Relaxed structures from a DFT study of an adatom of In on free-standing monolayer 2H-MoTe2

They can include metastable forms and reference structures, such as a clean host or a free molecule. Learned potentials proposed many of the starting structures, and made any amorphous part.

A slab (InMo36Te72, charge +1), relaxed in r2SCAN+rVV10:
109
Lattice="21.2375 0 0 -10.6187 18.3922 0 0 0 20" pbc="T T F"
Te 0.001 2.04 7.043
Te 3.548 2.047 7.008
Te 7.082 2.047 7.001
Te 10.621 2.047 6.993
Te 14.16 2.047 7.001
Te 17.693 2.048 7.007
Te -1.776 5.103 7.008
Te 1.775 5.103 7.008
Te 5.313 5.108 7
Te 8.851 5.112 6.991
Te 12.386 5.112 6.991
Te 15.923 5.109 7.001
Te -3.544 8.172 6.994
Te 0 8.164 7.001
Te 3.542 8.172 6.994
Te 7.081 8.175 6.993
Te 10.617 8.176 6.991
Te 14.154 8.175 6.994
Te -5.311 11.238 6.994
Te -1.771 11.236 6.995
Te 1.771 11.236 6.994
Te 5.311 11.24 6.993
Te 8.851 11.242 7
Te 12.386 11.242 7.002
Te -7.082 14.305 7.007
Te -3.544 14.308 7.002
Te 0.001 14.306 6.994
Te 3.546 14.309 7
Te 7.087 14.306 7.008
Te 10.622 14.301 7.006
Te -8.849 17.373 7.044
Te -5.307 17.378 7.008
Te -1.766 17.373 6.994
Te 1.772 17.373 6.993
Te 5.314 17.377 7.008
Te 8.855 17.374 7.043
Mo 0.002 0 8.844
Mo 3.56 0.021 8.815
Mo 7.09 0.003 8.796
Mo 10.622 0.003 8.789
Mo 14.154 0.003 8.796
Mo 17.684 0.022 8.815
Mo 1.797 3.068 8.815
Mo 5.316 3.068 8.803
Mo 8.854 3.071 8.79
Mo 12.387 3.071 8.79
Mo 15.926 3.068 8.804
Mo 19.442 3.069 8.815
Mo 0 6.119 8.801
Mo 3.545 6.133 8.796
Mo 7.084 6.133 8.79
Mo 10.618 6.134 8.787
Mo 14.151 6.133 8.79
Mo 17.691 6.135 8.796
Mo -1.774 9.191 8.791
Mo 1.773 9.192 8.79
Mo 5.311 9.196 8.789
Mo 8.85 9.195 8.79
Mo 12.384 9.195 8.79
Mo 15.925 9.195 8.79
Mo -7.076 12.257 8.796
Mo -3.542 12.258 8.791
Mo 0 12.26 8.788
Mo 3.542 12.26 8.79
Mo 7.077 12.257 8.795
Mo 10.618 12.262 8.803
Mo -5.314 15.332 8.801
Mo -1.768 15.331 8.79
Mo 1.771 15.331 8.79
Mo 5.317 15.332 8.8
Mo 8.862 15.304 8.814
Mo 12.383 15.302 8.815
Te 7.096 2.048 10.591
Te 10.621 2.047 10.585
Te 14.146 2.048 10.59
Te 0.001 2.087 10.593
Te 3.566 2.058 10.616
Te 17.675 2.058 10.617
Te -1.784 5.126 10.598
Te 1.783 5.125 10.599
Te 5.321 5.119 10.591
Te 8.853 5.113 10.585
Te 12.383 5.113 10.586
Te 15.916 5.12 10.591
Te -3.545 8.18 10.589
Te 0 8.174 10.586
Te 3.544 8.179 10.588
Te 7.081 8.175 10.585
Te 10.617 8.173 10.586
Te 14.153 8.175 10.585
Te -5.306 11.233 10.589
Te -1.769 11.237 10.584
Te 1.769 11.238 10.583
Te 5.305 11.235 10.587
Te 8.845 11.23 10.591
Te 12.391 11.23 10.59
Te -7.066 14.287 10.599
Te -3.534 14.303 10.585
Te 0.001 14.304 10.583
Te 3.537 14.303 10.585
Te 7.071 14.288 10.597
Te 10.621 14.28 10.617
Te -8.808 17.35 10.592
Te 8.814 17.349 10.595
Te -5.283 17.373 10.598
Te -1.758 17.371 10.588
Te 1.765 17.371 10.588
Te 5.29 17.372 10.597
In 0.005 -0.001 13.009

A slab (InMo36Te72, charge +1), relaxed in r2SCAN+rVV10:
109
Lattice="21.2375 0 0 -10.6187 18.3922 0 0 0 20" pbc="T T F"
Te 0.01 2.049 6.948
Te 3.548 2.049 6.939
Te 7.084 2.047 6.938
Te 10.618 2.047 6.94
Te 14.152 2.049 6.94
Te 17.691 2.05 6.946
Te -1.772 5.112 6.939
Te 1.777 5.112 6.94
Te 5.313 5.112 6.942
Te 8.848 5.113 6.94
Te 12.384 5.113 6.941
Te 15.92 5.114 6.941
Te -3.542 8.172 6.942
Te 0.002 8.17 6.945
Te 3.542 8.175 6.941
Te 7.079 8.175 6.94
Te 10.615 8.175 6.939
Te 14.154 8.176 6.94
Te -5.309 11.237 6.939
Te -1.768 11.236 6.942
Te 1.771 11.237 6.941
Te 5.309 11.238 6.939
Te 8.848 11.238 6.94
Te 12.388 11.237 6.938
Te -7.077 14.302 6.938
Te -3.537 14.304 6.94
Te 0.003 14.305 6.941
Te 3.543 14.305 6.941
Te 7.082 14.299 6.937
Te 10.622 14.298 6.936
Te -8.842 17.369 6.935
Te -5.306 17.374 6.941
Te -1.767 17.372 6.94
Te 1.772 17.373 6.941
Te 5.309 17.371 6.938
Te 8.853 17.362 6.946
Mo 3.538 0.006 8.735
Mo 7.084 0.006 8.735
Mo 10.621 0.004 8.736
Mo 14.163 0.005 8.737
Mo -1.771 3.076 8.737
Mo 1.791 3.076 8.74
Mo 5.317 3.066 8.738
Mo 8.85 3.07 8.736
Mo 12.385 3.069 8.737
Mo 15.911 3.076 8.74
Mo 0.003 6.121 8.739
Mo 3.542 6.134 8.739
Mo 7.081 6.134 8.738
Mo 10.616 6.134 8.737
Mo 14.152 6.135 8.738
Mo 17.694 6.127 8.739
Mo -1.771 9.191 8.738
Mo 1.773 9.194 8.738
Mo 5.311 9.196 8.737
Mo 8.848 9.196 8.737
Mo 12.384 9.196 8.735
Mo 15.925 9.194 8.736
Mo -7.079 12.259 8.734
Mo -3.539 12.259 8.736
Mo 0.002 12.26 8.737
Mo 3.542 12.26 8.736
Mo 7.077 12.26 8.736
Mo 10.62 12.259 8.735
Mo -8.849 15.326 8.734
Mo -5.309 15.327 8.734
Mo -1.768 15.329 8.736
Mo 1.773 15.33 8.736
Mo 5.318 15.329 8.735
Mo 8.853 15.306 8.737
Mo -10.605 18.386 8.734
Mo 7.074 18.389 8.736
Te 0.008 2.047 10.508
Te 3.558 2.046 10.534
Te 7.087 2.046 10.533
Te 10.615 2.047 10.533
Te 14.144 2.047 10.534
Te 17.69 2.048 10.513
Te -1.772 5.116 10.537
Te 1.781 5.119 10.537
Te 5.315 5.112 10.533
Te 8.849 5.113 10.534
Te 12.382 5.114 10.533
Te 15.915 5.121 10.535
Te -3.544 8.175 10.533
Te 0.002 8.172 10.531
Te 3.544 8.177 10.534
Te 7.08 8.176 10.534
Te 10.615 8.176 10.533
Te 14.152 8.179 10.532
Te -5.31 11.238 10.531
Te -1.769 11.237 10.532
Te 1.772 11.239 10.533
Te 5.308 11.237 10.533
Te 8.848 11.237 10.531
Te 12.389 11.237 10.53
Te -7.076 14.301 10.529
Te -3.538 14.305 10.53
Te 0.002 14.306 10.531
Te 3.542 14.305 10.529
Te 7.077 14.293 10.533
Te 10.628 14.291 10.532
Te -8.837 17.364 10.533
Te -5.304 17.373 10.527
Te -1.767 17.372 10.531
Te 1.769 17.373 10.531
Te 5.305 17.367 10.533
Te 8.852 17.362 10.509
In 19.49 1.024 13.065

A slab (InMo36Te72, net moment 1 μB), relaxed in r2SCAN+rVV10:
109
Lattice="21.2375 0 0 -10.6187 18.3922 0 0 0 20" pbc="T T F"
Te 7.088 2.044 7.04
Te 10.622 2.042 7.041
Te 0.035 2.063 7.032
Te -1.754 5.122 7.034
Te 5.318 5.113 7.032
Te 8.855 5.111 7.038
Te 15.934 5.092 7.046
Te 0.004 8.183 7.032
Te 3.545 8.18 7.04
Te 7.084 8.178 7.038
Te 10.621 8.175 7.035
Te 14.159 8.17 7.039
Te -5.312 11.237 7.034
Te -1.773 11.238 7.039
Te 1.764 11.238 7.038
Te 5.31 11.242 7.041
Te 12.386 11.242 7.039
Te -3.542 14.302 7.039
Te -0.004 14.302 7.04
Te 10.608 14.318 7.045
Te 5.249 17.336 7.024
Te -8.829 17.376 7.033
Te -5.299 17.368 7.032
Te -1.774 17.365 7.038
Te 3.554 2.043 7.052
Te 14.161 2.029 7.057
Te 17.733 2.016 7.132
Te 1.778 5.12 7.052
Te 12.397 5.1 7.052
Te -3.538 8.163 7.053
Te 8.846 11.251 7.053
Te -7.088 14.311 7.054
Te 3.53 14.292 7.059
Te 7.069 14.314 7.057
Te 1.754 17.368 7.059
Te 8.843 17.415 7.134
Mo 10.597 0.003 8.84
Mo 1.788 3.074 8.845
Mo 5.327 3.076 8.833
Mo 8.857 3.067 8.833
Mo 12.386 3.051 8.847
Mo 3.558 6.139 8.833
Mo 7.083 6.132 8.83
Mo 10.621 6.135 8.833
Mo 14.171 6.132 8.839
Mo 17.705 6.108 8.844
Mo -0.004 6.159 8.839
Mo -1.76 9.198 8.834
Mo 1.767 9.199 8.833
Mo 5.316 9.202 8.834
Mo 8.854 9.195 8.833
Mo 12.387 9.195 8.832
Mo 15.923 9.199 8.833
Mo 3.532 12.241 8.84
Mo -3.546 12.257 8.832
Mo -0.004 12.261 8.835
Mo 7.065 12.267 8.848
Mo 10.627 12.271 8.84
Mo 14.159 12.254 8.834
Mo -5.302 15.333 8.834
Mo -1.772 15.322 8.835
Mo 1.755 15.318 8.847
Mo 12.373 15.344 8.844
Mo -7.056 18.373 8.84
Mo -3.537 18.387 8.833
Mo 0.111 0.066 8.856
Mo -1.657 3.126 8.856
Mo 15.894 3.075 8.857
Mo 5.293 15.317 8.86
Mo 8.842 15.291 8.857
Mo 6.919 18.301 8.881
Mo 3.522 18.382 8.86
Te 3.566 2.044 10.624
Te 7.087 2.044 10.625
Te 10.609 2.044 10.638
Te 17.734 2.059 10.577
Te 1.785 5.13 10.624
Te 5.32 5.114 10.63
Te 8.852 5.113 10.625
Te 12.39 5.111 10.626
Te 15.926 5.114 10.646
Te -3.539 8.173 10.62
Te 0.005 8.189 10.637
Te 3.545 8.18 10.625
Te 7.084 8.175 10.626
Te 10.621 8.175 10.629
Te 14.158 8.177 10.629
Te -5.311 11.238 10.631
Te -1.775 11.239 10.628
Te 1.759 11.232 10.634
Te 5.305 11.23 10.639
Te 8.852 11.239 10.626
Te 12.391 11.237 10.63
Te -7.079 14.306 10.62
Te -3.542 14.299 10.628
Te -0.014 14.296 10.637
Te 3.515 14.273 10.638
Te 10.623 14.301 10.647
Te -5.293 17.366 10.637
Te -1.782 17.364 10.633
Te 1.729 17.364 10.638
Te 8.88 17.394 10.575
Te 14.143 2.042 10.655
Te 0.055 2.075 10.675
Te -1.747 5.143 10.658
Te 7.071 14.293 10.656
Te 5.207 17.311 10.71
Te -8.807 17.371 10.659
In 17.791 0.05 12.976

A slab (InMo36Te72, net moment 1 μB), relaxed in r2SCAN+rVV10:
109
Lattice="21.2375 0 0 -10.6187 18.3922 0 0 0 20" pbc="T T F"
Te 17.684 2.098 7.035
Te 10.662 14.264 7.033
Te -0.017 2.026 7.115
Te 3.533 2.039 7.083
Te 7.075 2.044 7.069
Te 10.62 2.045 7.063
Te 14.164 2.058 7.074
Te -1.774 5.112 7.081
Te 1.769 5.098 7.076
Te 5.308 5.105 7.068
Te 8.848 5.108 7.062
Te 12.388 5.113 7.059
Te 15.922 5.127 7.066
Te -3.538 8.18 7.059
Te 0 8.169 7.066
Te 3.54 8.17 7.063
Te 7.081 8.175 7.063
Te 10.622 8.171 7.059
Te 14.163 8.177 7.058
Te -5.303 11.237 7.059
Te -1.771 11.239 7.062
Te 1.768 11.236 7.064
Te 5.311 11.241 7.066
Te 8.865 11.238 7.074
Te 12.402 11.225 7.067
Te -7.077 14.299 7.081
Te -3.544 14.307 7.067
Te -0.004 14.305 7.063
Te 3.527 14.298 7.053
Te 7.081 14.303 7.092
Te -8.872 17.363 7.115
Te -5.319 17.375 7.077
Te -1.773 17.372 7.064
Te 1.771 17.371 7.067
Te 5.307 17.374 7.09
Te 8.804 17.344 7.172
Mo 0.003 0.001 8.921
Mo 3.545 0.007 8.884
Mo 7.079 0.001 8.864
Mo 10.614 0.001 8.857
Mo 14.143 0.015 8.863
Mo 17.625 0.152 8.882
Mo 1.779 3.065 8.884
Mo 5.309 3.065 8.871
Mo 8.849 3.065 8.857
Mo 12.385 3.077 8.858
Mo 15.938 3.097 8.872
Mo 19.426 3.073 8.882
Mo 0.004 6.13 8.868
Mo 3.541 6.129 8.863
Mo 7.079 6.13 8.857
Mo 10.619 6.131 8.855
Mo 14.153 6.143 8.858
Mo -3.548 6.15 8.863
Mo -5.304 9.199 8.857
Mo -1.771 9.195 8.858
Mo 1.769 9.191 8.858
Mo 5.308 9.192 8.856
Mo 8.858 9.188 8.857
Mo 12.396 9.184 8.858
Mo -7.065 12.244 8.864
Mo 7.084 12.24 8.863
Mo -3.541 12.26 8.858
Mo -0.005 12.259 8.856
Mo 3.531 12.264 8.858
Mo 10.652 12.254 8.872
Mo 8.95 15.187 8.882
Mo -5.308 15.33 8.869
Mo -1.774 15.328 8.858
Mo 1.767 15.317 8.858
Mo 5.262 15.302 8.87
Mo 12.375 15.285 8.882
Te 8.85 5.11 10.649
Te 7.081 8.175 10.65
Te 1.766 11.236 10.65
Te 7.067 14.282 10.65
Te 8.754 17.314 10.597
Te 7.088 2.045 10.657
Te 10.62 2.045 10.65
Te -0.018 2.087 10.667
Te 3.553 2.051 10.678
Te 14.151 2.059 10.653
Te 17.667 2.11 10.726
Te -1.782 5.135 10.66
Te 1.778 5.123 10.666
Te 5.315 5.115 10.657
Te 12.385 5.115 10.652
Te 15.915 5.138 10.661
Te -3.54 8.187 10.658
Te 0 8.179 10.656
Te 3.542 8.178 10.653
Te 10.622 8.168 10.653
Te 14.164 8.177 10.655
Te -5.297 11.232 10.659
Te -1.769 11.239 10.652
Te 5.306 11.235 10.651
Te 8.859 11.226 10.653
Te 12.408 11.213 10.66
Te 10.663 14.243 10.728
Te -7.061 14.28 10.66
Te -3.535 14.302 10.656
Te -0.005 14.303 10.651
Te 3.516 14.292 10.671
Te -8.82 17.331 10.667
Te -5.293 17.37 10.666
Te -1.766 17.37 10.653
Te 1.763 17.37 10.651
Te 5.281 17.372 10.652
In 10.476 18.311 12.967

A slab (InMo36Te72, net moment 1 μB), relaxed in r2SCAN+rVV10:
109
Lattice="21.2375 0 0 -10.6187 18.3922 0 0 0 20" pbc="T T F"
Te 7.079 2.047 7
Te 10.621 2.046 6.998
Te 14.165 2.043 7.01
Te 17.708 2.044 7.014
Te 0.014 2.098 6.969
Te 3.54 2.06 7.006
Te -1.768 5.119 7.01
Te 1.78 5.126 7.005
Te 5.312 5.116 6.999
Te 8.851 5.112 6.999
Te 12.39 5.11 6.999
Te 15.926 5.11 7.001
Te -3.539 8.174 7.001
Te 0.001 8.179 6.999
Te 3.537 8.179 6.997
Te 7.078 8.175 6.996
Te 10.618 8.178 6.997
Te 14.159 8.175 6.999
Te -5.305 11.238 6.999
Te -1.768 11.239 6.999
Te 1.765 11.239 6.996
Te 5.296 11.227 6.996
Te 8.838 11.241 7.006
Te 12.391 11.241 6.999
Te -7.063 14.298 6.988
Te -3.534 14.305 6.999
Te 0.001 14.306 6.997
Te 3.537 14.303 7.01
Te 7.04 14.268 6.961
Te 10.626 14.3 7.012
Te -8.841 17.372 7.012
Te -5.31 17.373 7.005
Te -1.766 17.373 7.001
Te 1.777 17.373 7.002
Te 5.322 17.363 7.001
Te 8.893 17.339 7.067
Mo 3.549 0.022 8.797
Mo 7.085 0.004 8.794
Mo 10.625 0.005 8.794
Mo 17.679 0.003 8.801
Mo 0.064 0.125 8.796
Mo -1.749 3.079 8.803
Mo 1.773 3.092 8.802
Mo 5.314 3.077 8.797
Mo 8.852 3.067 8.792
Mo 12.387 3.067 8.796
Mo 15.927 3.078 8.803
Mo 0.006 6.142 8.8
Mo 3.547 6.146 8.797
Mo 7.081 6.135 8.793
Mo 10.621 6.134 8.792
Mo 14.159 6.132 8.796
Mo 17.691 6.133 8.8
Mo -5.308 9.194 8.794
Mo -1.768 9.195 8.795
Mo 1.768 9.2 8.795
Mo 5.305 9.19 8.794
Mo 8.843 9.192 8.792
Mo 12.39 9.195 8.792
Mo 3.532 12.25 8.795
Mo 10.619 12.247 8.794
Mo -7.069 12.264 8.793
Mo -3.534 12.26 8.793
Mo 0.001 12.263 8.793
Mo 7.047 12.259 8.797
Mo 8.767 15.196 8.797
Mo -8.805 15.305 8.798
Mo -5.305 15.318 8.795
Mo -1.764 15.327 8.793
Mo 1.764 15.33 8.795
Mo 5.322 15.317 8.799
Mo 3.552 18.385 8.8
Te 8.899 17.339 10.505
Te 7.083 2.047 10.588
Te 10.617 2.046 10.59
Te 14.152 2.044 10.589
Te 17.706 2.049 10.575
Te 0.01 2.092 10.629
Te 3.552 2.059 10.593
Te -1.769 5.128 10.592
Te 1.784 5.135 10.595
Te 5.316 5.118 10.591
Te 8.852 5.112 10.585
Te 12.386 5.113 10.589
Te 15.92 5.121 10.597
Te -3.54 8.18 10.591
Te 0.001 8.184 10.594
Te 3.539 8.183 10.593
Te 7.079 8.174 10.589
Te 10.618 8.178 10.585
Te 14.157 8.179 10.588
Te -5.304 11.238 10.587
Te -1.768 11.241 10.588
Te 1.764 11.24 10.592
Te 5.295 11.225 10.593
Te 8.839 11.236 10.582
Te 12.392 11.238 10.586
Te -7.059 14.294 10.602
Te -3.533 14.305 10.587
Te 0 14.305 10.59
Te 3.533 14.3 10.583
Te 7.035 14.262 10.635
Te 10.628 14.288 10.579
Te -8.835 17.371 10.583
Te -5.306 17.373 10.584
Te -1.766 17.372 10.586
Te 1.771 17.371 10.591
Te 5.316 17.359 10.601
In 19.388 0.778 13.039

A slab (InMo36Te72, net moment 1 μB), relaxed in r2SCAN+rVV10:
109
Lattice="21.2375 0 0 -10.6187 18.3922 0 0 0 20" pbc="T T F"
Te 3.588 2.03 7.035
Te 17.632 2.028 7.032
Te 7.091 2.041 7.07
Te 10.611 2.039 7.063
Te 14.131 2.04 7.069
Te -1.779 5.109 7.094
Te 1.767 5.112 7.091
Te 5.312 5.098 7.078
Te 8.846 5.109 7.064
Te 12.377 5.109 7.064
Te 15.912 5.098 7.077
Te -3.547 8.174 7.07
Te -0.007 8.191 7.056
Te 3.532 8.174 7.071
Te 7.072 8.173 7.067
Te 10.611 8.176 7.066
Te 14.151 8.173 7.067
Te -5.319 11.243 7.067
Te -1.779 11.245 7.069
Te 1.764 11.245 7.068
Te 5.304 11.242 7.068
Te 8.844 11.243 7.071
Te 12.379 11.244 7.071
Te -7.095 14.312 7.077
Te -3.551 14.309 7.07
Te -0.008 14.307 7.067
Te 3.535 14.308 7.07
Te 7.08 14.311 7.077
Te 10.611 14.313 7.083
Te -8.862 17.395 7.113
Te -5.31 17.374 7.083
Te -1.772 17.367 7.063
Te 1.757 17.367 7.063
Te 5.295 17.372 7.083
Te 8.847 17.395 7.113
Te -0.008 2.097 7.171
Mo 3.56 0.034 8.882
Mo 7.094 -0.001 8.867
Mo 14.129 -0.001 8.866
Mo 17.662 0.033 8.881
Mo 5.324 3.041 8.874
Mo 15.898 3.04 8.873
Mo 19.287 3.047 8.882
Mo 1.931 3.054 8.882
Mo 8.855 3.066 8.862
Mo 12.368 3.066 8.862
Mo 3.554 6.138 8.867
Mo 7.084 6.129 8.862
Mo 10.612 6.131 8.86
Mo 14.14 6.129 8.862
Mo 17.67 6.138 8.866
Mo -0.003 6.186 8.873
Mo -1.771 9.203 8.863
Mo 1.755 9.204 8.863
Mo 5.305 9.201 8.861
Mo 8.842 9.197 8.861
Mo 12.381 9.197 8.861
Mo 15.918 9.201 8.86
Mo -3.551 12.266 8.862
Mo -0.008 12.268 8.861
Mo 3.535 12.266 8.862
Mo 7.073 12.262 8.866
Mo 10.611 12.263 8.872
Mo 14.15 12.263 8.866
Mo -5.32 15.326 8.87
Mo -1.777 15.33 8.862
Mo 1.762 15.33 8.862
Mo 5.304 15.325 8.87
Mo 8.845 15.32 8.883
Mo 12.377 15.32 8.883
Mo -0.007 18.388 8.861
Mo 10.611 18.389 8.919
Te -0.008 2.154 10.595
Te 3.605 2.038 10.727
Te 7.103 2.041 10.664
Te 10.612 2.039 10.659
Te 14.12 2.041 10.664
Te 17.615 2.036 10.729
Te -1.79 5.13 10.65
Te 1.778 5.133 10.655
Te 5.319 5.108 10.656
Te 8.849 5.11 10.658
Te 12.375 5.11 10.657
Te 15.905 5.107 10.655
Te -3.55 8.18 10.655
Te -0.008 8.201 10.676
Te 3.535 8.181 10.655
Te 7.072 8.174 10.654
Te 10.612 8.174 10.654
Te 14.151 8.174 10.654
Te -5.315 11.238 10.657
Te -1.778 11.246 10.655
Te 1.763 11.246 10.655
Te 5.3 11.238 10.657
Te 8.839 11.233 10.66
Te 12.384 11.233 10.66
Te -7.079 14.294 10.667
Te -3.544 14.305 10.659
Te -0.008 14.306 10.657
Te 3.528 14.304 10.659
Te 7.064 14.293 10.667
Te 10.611 14.292 10.678
Te -8.81 17.366 10.666
Te -5.289 17.369 10.661
Te -1.766 17.366 10.663
Te 1.751 17.365 10.662
Te 5.274 17.368 10.661
Te 8.794 17.366 10.667
In -0.007 0.162 12.967

A slab (InMo36Te72, net moment 1 μB), relaxed in r2SCAN+rVV10:
109
Lattice="21.2375 0 0 -10.6187 18.3922 0 0 0 20" pbc="T T F"
Te 7.083 2.045 7.037
Te 10.62 2.045 7.028
Te 14.157 2.045 7.036
Te 3.552 2.051 7.029
Te 17.688 2.05 7.03
Te -1.774 5.11 7.039
Te 1.776 5.112 7.038
Te 5.313 5.111 7.037
Te 8.852 5.111 7.026
Te 12.388 5.111 7.026
Te 15.927 5.111 7.036
Te -3.539 8.178 7.027
Te 0.001 8.172 7.035
Te 3.541 8.178 7.027
Te 7.081 8.175 7.028
Te 10.62 8.173 7.026
Te 14.158 8.174 7.028
Te -5.306 11.238 7.027
Te -1.769 11.24 7.028
Te 1.77 11.24 7.028
Te 5.307 11.238 7.027
Te 8.849 11.238 7.036
Te 12.39 11.238 7.037
Te -7.079 14.3 7.038
Te -3.541 14.307 7.035
Te 0.001 14.305 7.028
Te 3.542 14.306 7.034
Te 7.081 14.3 7.039
Te 10.619 14.293 7.03
Te -5.304 17.375 7.038
Te -1.765 17.37 7.027
Te 1.767 17.37 7.027
Te 5.306 17.375 7.039
Te 0.002 2.049 7.075
Te -8.844 17.369 7.076
Te 8.845 17.368 7.073
Mo 3.578 0.036 8.84
Mo 10.62 0.001 8.822
Mo 17.664 0.034 8.84
Mo 1.82 3.08 8.84
Mo 5.312 3.067 8.834
Mo 8.855 3.071 8.823
Mo 12.385 3.071 8.823
Mo 15.927 3.066 8.834
Mo 19.421 3.079 8.84
Mo -3.541 6.143 8.827
Mo 0.001 6.129 8.831
Mo 3.543 6.144 8.827
Mo 7.087 6.133 8.823
Mo 10.62 6.132 8.821
Mo 14.153 6.133 8.823
Mo -5.309 9.196 8.822
Mo -1.771 9.198 8.823
Mo 1.773 9.198 8.823
Mo 5.31 9.197 8.822
Mo 8.852 9.191 8.823
Mo 12.388 9.191 8.823
Mo -7.069 12.254 8.827
Mo -3.538 12.259 8.823
Mo 0 12.262 8.822
Mo 3.539 12.259 8.823
Mo 7.07 12.254 8.827
Mo 10.619 12.26 8.834
Mo -5.31 15.329 8.831
Mo -1.766 15.328 8.823
Mo 1.768 15.328 8.823
Mo 5.311 15.328 8.831
Mo 8.862 15.28 8.84
Mo 12.377 15.278 8.84
Mo -3.527 18.389 8.827
Mo 3.528 18.389 8.827
Mo 21.235 0 8.857
Te 7.093 2.046 10.618
Te 10.62 2.045 10.616
Te 14.146 2.046 10.618
Te 0.002 2.088 10.605
Te 3.568 2.06 10.649
Te 17.672 2.059 10.648
Te -1.781 5.128 10.625
Te 1.783 5.129 10.625
Te 5.318 5.12 10.618
Te 8.854 5.112 10.618
Te 12.386 5.112 10.617
Te 15.921 5.12 10.618
Te -3.541 8.183 10.62
Te 0.001 8.18 10.617
Te 3.542 8.184 10.621
Te 7.081 8.175 10.616
Te 10.62 8.171 10.618
Te 14.158 8.174 10.616
Te -5.302 11.234 10.62
Te -1.767 11.241 10.617
Te 1.769 11.241 10.617
Te 5.303 11.234 10.62
Te 8.845 11.229 10.618
Te 12.394 11.229 10.618
Te -7.068 14.286 10.625
Te -3.534 14.303 10.617
Te 0.001 14.303 10.617
Te 3.535 14.303 10.617
Te 7.069 14.286 10.625
Te 10.619 14.275 10.648
Te -8.81 17.35 10.603
Te 8.81 17.348 10.607
Te -5.286 17.372 10.626
Te -1.76 17.368 10.621
Te 1.762 17.368 10.62
Te 5.288 17.372 10.625
In 0.007 0.001 12.974

A slab (InMo36Te72, charge +1), relaxed in HSE06:
109
Lattice="21.0747 0 0 -10.5374 18.2512 0 0 0 20" pbc="T T F"
Te 0.001 2.025 7.001
Te 3.519 2.031 6.97
Te 7.027 2.031 6.964
Te 10.539 2.03 6.957
Te 14.05 2.03 6.964
Te 17.558 2.031 6.97
Te -1.76 5.065 6.971
Te 1.762 5.065 6.971
Te 5.273 5.07 6.964
Te 8.784 5.071 6.956
Te 12.294 5.071 6.955
Te 15.805 5.07 6.963
Te -3.513 8.111 6.958
Te 0.001 8.105 6.965
Te 3.515 8.111 6.958
Te 7.028 8.111 6.957
Te 10.539 8.11 6.955
Te 14.05 8.111 6.957
Te -5.269 11.153 6.958
Te -1.756 11.153 6.959
Te 1.759 11.153 6.959
Te 5.271 11.153 6.959
Te 8.784 11.152 6.964
Te 12.293 11.152 6.964
Te -7.031 14.194 6.971
Te -3.518 14.199 6.965
Te 0.001 14.197 6.959
Te 3.52 14.199 6.966
Te 7.033 14.194 6.971
Te 10.538 14.189 6.97
Te -8.783 17.239 7.001
Te -5.27 17.244 6.971
Te -1.755 17.239 6.958
Te 1.757 17.239 6.958
Te 5.272 17.244 6.971
Te 8.785 17.239 7.001
Mo 10.539 0.002 8.747
Mo 8.785 3.045 8.747
Mo 12.292 3.045 8.747
Mo 7.03 6.085 8.747
Mo 10.539 6.084 8.745
Mo 14.047 6.084 8.747
Mo -5.269 9.125 8.746
Mo -1.758 9.124 8.748
Mo 1.76 9.124 8.748
Mo 5.272 9.125 8.747
Mo 8.784 9.122 8.747
Mo 12.293 9.122 8.747
Mo -3.515 12.166 8.748
Mo 0.001 12.168 8.746
Mo 3.517 12.166 8.748
Mo -1.755 15.213 8.748
Mo 1.758 15.213 8.748
Mo 0.001 0 8.792
Mo 3.527 0.019 8.77
Mo 7.032 0.002 8.753
Mo 14.046 0.002 8.753
Mo 17.55 0.019 8.77
Mo 1.78 3.044 8.769
Mo 5.274 3.045 8.759
Mo 15.804 3.044 8.758
Mo 19.297 3.044 8.769
Mo -3.516 6.088 8.752
Mo 0.001 6.074 8.757
Mo 3.518 6.087 8.753
Mo -7.022 12.162 8.753
Mo 7.025 12.162 8.753
Mo 10.538 12.163 8.759
Mo -5.276 15.215 8.757
Mo 5.279 15.215 8.757
Mo 8.793 15.188 8.77
Mo 12.284 15.188 8.77
Te 7.039 2.032 10.54
Te 10.539 2.03 10.535
Te 14.038 2.032 10.54
Te 0.001 2.063 10.542
Te -1.766 5.086 10.546
Te 1.769 5.086 10.546
Te 5.28 5.079 10.54
Te 8.786 5.072 10.535
Te 12.291 5.072 10.535
Te 15.798 5.079 10.54
Te -3.515 8.118 10.538
Te 0.001 8.114 10.536
Te 3.517 8.118 10.538
Te 7.028 8.111 10.535
Te 10.539 8.107 10.536
Te 14.05 8.111 10.535
Te -5.264 11.148 10.538
Te 5.266 11.148 10.539
Te 8.779 11.141 10.54
Te 12.298 11.141 10.54
Te -1.755 11.154 10.534
Te 1.757 11.154 10.534
Te -7.016 14.178 10.546
Te -3.51 14.194 10.536
Te 0.001 14.195 10.534
Te 3.512 14.195 10.536
Te 7.018 14.178 10.547
Te -8.75 17.22 10.542
Te -5.248 17.24 10.547
Te -1.748 17.238 10.538
Te 1.751 17.238 10.538
Te 5.25 17.24 10.547
Te 8.753 17.22 10.542
Te 3.538 2.042 10.561
Te 17.539 2.042 10.562
Te 10.539 14.167 10.562
In 0.001 0 13.045
